Relaxed surfaces of TiCoNi2 (P4/mmm)

Miller indices refer to the conventional cell with roughly a = 3.6 Å, c = 3.6 Å. A slab's termination, or an adsorbate's site, needn't be the most stable one. Unless it was free, the lattice is the bulk crystal's, which may come from another functional.

A (111) slab with O added as an adsorbate (Co15Ni30OTi15, net moment 16.6 μB), relaxed in r2SCAN with the first 36 atoms held:
61
Lattice="7.4761 4.4323 0 -7.4761 4.4323 0 0 0 22.9434" pbc="T T F"
Ti 0 0.028 6.104
Ni -3.741 2.261 6.14
Ni -1.243 2.261 6.14
Ni 1.243 2.261 6.14
Ni 3.741 2.261 6.14
Co -4.984 4.469 6.126
Ti -2.492 4.46 6.104
Co 0 4.469 6.126
Ti 2.492 4.46 6.104
Co 4.984 4.469 6.126
Ni -1.249 6.693 6.14
Ni 1.249 6.693 6.14
Ti -4.984 3.024 8.11
Ti 0 3.024 8.11
Ti 4.984 3.024 8.11
Co -2.492 3.05 8.143
Co 2.492 3.05 8.143
Co 0 7.483 8.143
Ni -1.238 0.808 8.168
Ni 1.238 0.808 8.168
Ni -3.73 5.24 8.168
Ni -1.254 5.24 8.168
Ni 1.254 5.24 8.168
Ni 3.73 5.24 8.168
Ti -2.492 1.63 10.222
Co 0 1.63 10.222
Ti 2.492 1.63 10.222
Ni -6.23 3.846 10.222
Ni -3.738 3.846 10.222
Ni -1.246 3.846 10.222
Ni 1.246 3.846 10.222
Ni 3.738 3.846 10.222
Ni 6.23 3.846 10.222
Co -2.492 6.062 10.222
Ti 0 6.062 10.222
Co 2.492 6.062 10.222
Ti 0.018 0.233 12.309
Ni -3.749 2.447 12.266
Ni -1.233 2.42 12.299
Ni 1.236 2.45 12.257
Ni 3.741 2.446 12.269
Co -4.975 4.638 12.287
Co 0 4.637 12.29
Co 4.983 4.639 12.311
Ti -2.488 4.661 12.317
Ti 2.485 4.663 12.314
Ni -1.254 6.894 12.298
Ni 1.244 6.894 12.29
Ni 1.311 1.023 14.262
Ti -4.94 3.231 14.33
Co -2.485 3.206 14.299
Ti 0.025 3.244 14.326
Co 2.471 3.222 14.312
Ni -3.722 5.42 14.301
Ni -1.251 5.404 14.278
Ni 1.244 5.44 14.283
Ni 3.71 5.425 14.274
Ni -1.228 1.03 14.364
Co 0.047 7.662 14.36
Ti 4.943 3.207 14.461
O 6.252 3.951 15.524

A (111) slab with O added as an adsorbate (Co15Ni30OTi15, net moment 16.6 μB), relaxed in r2SCAN with the first 36 atoms held:
61
Lattice="7.4761 4.4323 0 -7.4761 4.4323 0 0 0 22.9434" pbc="T T F"
Ti 0 0.028 6.104
Ni -3.741 2.261 6.14
Ni -1.243 2.261 6.14
Ni 1.243 2.261 6.14
Ni 3.741 2.261 6.14
Co -4.984 4.469 6.126
Ti -2.492 4.46 6.104
Co 0 4.469 6.126
Ti 2.492 4.46 6.104
Co 4.984 4.469 6.126
Ni -1.249 6.693 6.14
Ni 1.249 6.693 6.14
Ti -4.984 3.024 8.11
Ti 0 3.024 8.11
Ti 4.984 3.024 8.11
Co -2.492 3.05 8.143
Co 2.492 3.05 8.143
Co 0 7.483 8.143
Ni -1.238 0.808 8.168
Ni 1.238 0.808 8.168
Ni -3.73 5.24 8.168
Ni -1.254 5.24 8.168
Ni 1.254 5.24 8.168
Ni 3.73 5.24 8.168
Ti -2.492 1.63 10.222
Co 0 1.63 10.222
Ti 2.492 1.63 10.222
Ni -6.23 3.846 10.222
Ni -3.738 3.846 10.222
Ni -1.246 3.846 10.222
Ni 1.246 3.846 10.222
Ni 3.738 3.846 10.222
Ni 6.23 3.846 10.222
Co -2.492 6.062 10.222
Ti 0 6.062 10.222
Co 2.492 6.062 10.222
Ti 0.018 0.226 12.317
Ni -3.752 2.44 12.261
Ni -1.232 2.44 12.261
Ni 1.238 2.446 12.262
Ni 3.752 2.451 12.293
Co -4.957 4.635 12.316
Co -0.027 4.635 12.316
Ti -2.492 4.655 12.304
Ti 2.474 4.658 12.317
Co 4.984 4.654 12.292
Ni -1.26 6.883 12.293
Ni 1.254 6.879 12.262
Ni -1.229 0.984 14.301
Ni 1.257 1.004 14.281
Co -2.492 3.124 14.272
Ti -4.997 3.218 14.326
Ti 0.013 3.218 14.326
Co 2.464 3.234 14.289
Ni 1.235 5.437 14.281
Ni 3.721 5.417 14.301
Co 0.028 7.666 14.289
Ni -3.737 5.378 14.356
Ni -1.247 5.378 14.356
Ti 4.984 3.233 14.493
O -2.492 6.181 15.551

A (111) slab with O added as an adsorbate (Co15Ni30OTi15, net moment 16.8 μB), relaxed in r2SCAN with the first 36 atoms held:
61
Lattice="7.4761 4.4323 0 -7.4761 4.4323 0 0 0 22.9434" pbc="T T F"
Ti 0 0.028 6.104
Ni -3.741 2.261 6.14
Ni -1.243 2.261 6.14
Ni 1.243 2.261 6.14
Ni 3.741 2.261 6.14
Co -4.984 4.469 6.126
Ti -2.492 4.46 6.104
Co 0 4.469 6.126
Ti 2.492 4.46 6.104
Co 4.984 4.469 6.126
Ni -1.249 6.693 6.14
Ni 1.249 6.693 6.14
Ti -4.984 3.024 8.11
Ti 0 3.024 8.11
Ti 4.984 3.024 8.11
Co -2.492 3.05 8.143
Co 2.492 3.05 8.143
Co 0 7.483 8.143
Ni -1.238 0.808 8.168
Ni 1.238 0.808 8.168
Ni -3.73 5.24 8.168
Ni -1.254 5.24 8.168
Ni 1.254 5.24 8.168
Ni 3.73 5.24 8.168
Ti -2.492 1.63 10.222
Co 0 1.63 10.222
Ti 2.492 1.63 10.222
Ni -6.23 3.846 10.222
Ni -3.738 3.846 10.222
Ni -1.246 3.846 10.222
Ni 1.246 3.846 10.222
Ni 3.738 3.846 10.222
Ni 6.23 3.846 10.222
Co -2.492 6.062 10.222
Ti 0 6.062 10.222
Co 2.492 6.062 10.222
Ti 0.005 0.22 12.315
Ni -3.747 2.449 12.275
Ni 1.237 2.446 12.269
Ni 3.751 2.442 12.264
Ni -1.245 2.459 12.301
Co -4.98 4.64 12.297
Ti -2.491 4.648 12.317
Co 0.008 4.635 12.294
Co 4.972 4.637 12.31
Ti 2.507 4.668 12.326
Ni -1.255 6.875 12.266
Ni 1.26 6.877 12.279
Ni -1.188 0.967 14.277
Ni 1.255 0.988 14.296
Ti 0.04 3.208 14.343
Co 2.515 3.209 14.293
Ti 5.01 3.231 14.33
Ni -1.238 5.411 14.274
Ni 1.23 5.401 14.279
Ni -3.727 5.456 14.268
Co -0.007 7.634 14.31
Co -2.427 3.195 14.398
Ni 3.801 5.399 14.374
Ti -5.013 3.234 14.455
O -3.759 2.496 15.545
